Relaxed surfaces of PtCo3 (P2/m)

Miller indices refer to the conventional cell with roughly a = 4.5 Å, b = 2.6 Å, c = 8.4 Å, beta = 100.2°. A slab's termination, or an adsorbate's site, needn't be the most stable one. Unless it was free, the lattice is the bulk crystal's, which may come from another functional.

A (001) slab (12 Co and 4 Pt atoms, net moment 23.1 μB), relaxed in RPBE:
16
Lattice="2.6488 0 0 0 4.5016 0 0 0 28.9655" pbc="T T F"
Pt 0 0.874 7.114
Co 1.324 3.118 7.25
Co 1.324 1.651 9.249
Co 0 3.844 9.233
Co 1.324 0.041 11.238
Co 0 2.362 11.25
Co 1.324 3.081 13.288
Pt 0 0.849 13.382
Pt 0 3.653 15.583
Co 1.324 1.421 15.678
Co 0 2.14 17.716
Co 1.324 4.461 17.728
Co 0 0.658 19.732
Co 1.324 2.851 19.717
Co 1.324 1.383 21.716
Pt 0 3.628 21.852

A (001) slab with O added as an adsorbate (48 Co, 1 O and 16 Pt atoms, net moment 92.5 μB), relaxed in RPBE with the first 32 atoms held:
65
Lattice="5.2977 4.5016 0 -5.2977 4.5016 0 0 0 28.9655" pbc="T T F"
Pt 0 0.874 5.864
Pt -2.649 5.375 5.864
Pt 0 5.375 5.864
Pt 2.649 5.375 5.864
Co -1.324 3.118 6
Co 1.324 3.118 6
Co -1.324 7.62 6
Co 1.324 7.62 6
Co -1.324 1.651 7.999
Co 1.324 1.651 7.999
Co -2.649 3.844 7.983
Co 0 3.844 7.983
Co 2.649 3.844 7.983
Co -1.324 6.153 7.999
Co 1.324 6.153 7.999
Co 0 8.345 7.983
Co -2.649 2.362 10
Co 0 2.362 10
Co 2.649 2.362 10
Co -3.973 4.542 9.988
Co -1.324 4.542 9.988
Co 1.324 4.542 9.988
Co 3.973 4.542 9.988
Co 0 6.863 10
Co -1.324 3.081 12.038
Co 1.324 3.081 12.038
Co -1.324 7.582 12.038
Co 1.324 7.582 12.038
Pt 0 0.849 12.132
Pt -2.649 5.351 12.132
Pt 0 5.351 12.132
Pt 2.649 5.351 12.132
Pt -2.649 3.655 14.333
Pt 0 3.656 14.336
Pt 2.649 3.655 14.333
Pt 0 8.158 14.33
Co -1.325 1.424 14.429
Co 1.325 1.424 14.429
Co -1.325 5.924 14.428
Co 1.325 5.924 14.428
Co 0 2.135 16.468
Co -3.974 4.463 16.48
Co -1.331 4.46 16.483
Co 1.331 4.46 16.483
Co 3.974 4.463 16.48
Co -2.648 6.645 16.469
Co 0 6.641 16.451
Co 2.648 6.645 16.469
Co 0 0.662 18.482
Co -1.314 2.83 18.473
Co 1.314 2.83 18.473
Co -2.676 5.184 18.482
Co 0 5.179 18.461
Co 2.676 5.184 18.482
Co -1.292 7.369 18.466
Co 1.292 7.369 18.466
Co -1.344 5.902 20.443
Co 1.344 5.902 20.443
Co -1.366 1.421 20.588
Co 1.366 1.421 20.588
Pt -2.631 3.632 20.564
Pt 2.631 3.632 20.564
Pt 0 3.706 20.565
Pt 0 8.049 20.675
O 0 0.851 21.747

A (001) slab with O added as an adsorbate (48 Co, 1 O and 16 Pt atoms, net moment 92.5 μB), relaxed in RPBE with the first 32 atoms held:
65
Lattice="5.2977 4.5016 0 -5.2977 4.5016 0 0 0 28.9655" pbc="T T F"
Pt 0 0.874 5.864
Pt -2.649 5.375 5.864
Pt 0 5.375 5.864
Pt 2.649 5.375 5.864
Co -1.324 3.118 6
Co 1.324 3.118 6
Co -1.324 7.62 6
Co 1.324 7.62 6
Co -1.324 1.651 7.999
Co 1.324 1.651 7.999
Co -2.649 3.844 7.983
Co 0 3.844 7.983
Co 2.649 3.844 7.983
Co -1.324 6.153 7.999
Co 1.324 6.153 7.999
Co 0 8.345 7.983
Co -2.649 2.362 10
Co 0 2.362 10
Co 2.649 2.362 10
Co -3.973 4.542 9.988
Co -1.324 4.542 9.988
Co 1.324 4.542 9.988
Co 3.973 4.542 9.988
Co 0 6.863 10
Co -1.324 3.081 12.038
Co 1.324 3.081 12.038
Co -1.324 7.582 12.038
Co 1.324 7.582 12.038
Pt 0 0.849 12.132
Pt -2.649 5.351 12.132
Pt 0 5.351 12.132
Pt 2.649 5.351 12.132
Pt -2.648 3.659 14.334
Pt 0 3.659 14.337
Pt 2.648 3.659 14.334
Pt 0 8.158 14.331
Co -1.322 1.427 14.429
Co 1.322 1.427 14.429
Co -1.326 5.927 14.429
Co 1.326 5.927 14.429
Co 0 2.155 16.481
Co -3.988 4.468 16.479
Co -1.327 4.464 16.49
Co 1.327 4.464 16.49
Co 3.988 4.468 16.479
Co -2.665 6.648 16.466
Co 0 6.638 16.456
Co 2.665 6.648 16.466
Co -1.335 7.361 18.441
Co 1.335 7.361 18.441
Co 0 0.687 18.505
Co -1.323 2.851 18.487
Co 1.323 2.851 18.487
Co 0 5.149 18.482
Co -2.661 5.165 18.469
Co 2.661 5.165 18.469
Co -1.355 5.89 20.432
Co 1.355 5.89 20.432
Co -1.346 1.383 20.601
Co 1.346 1.383 20.601
Pt -2.672 3.648 20.575
Pt 2.672 3.648 20.575
Pt 0 8.067 20.562
Pt 0 3.745 20.685
O 0 1.921 21.788
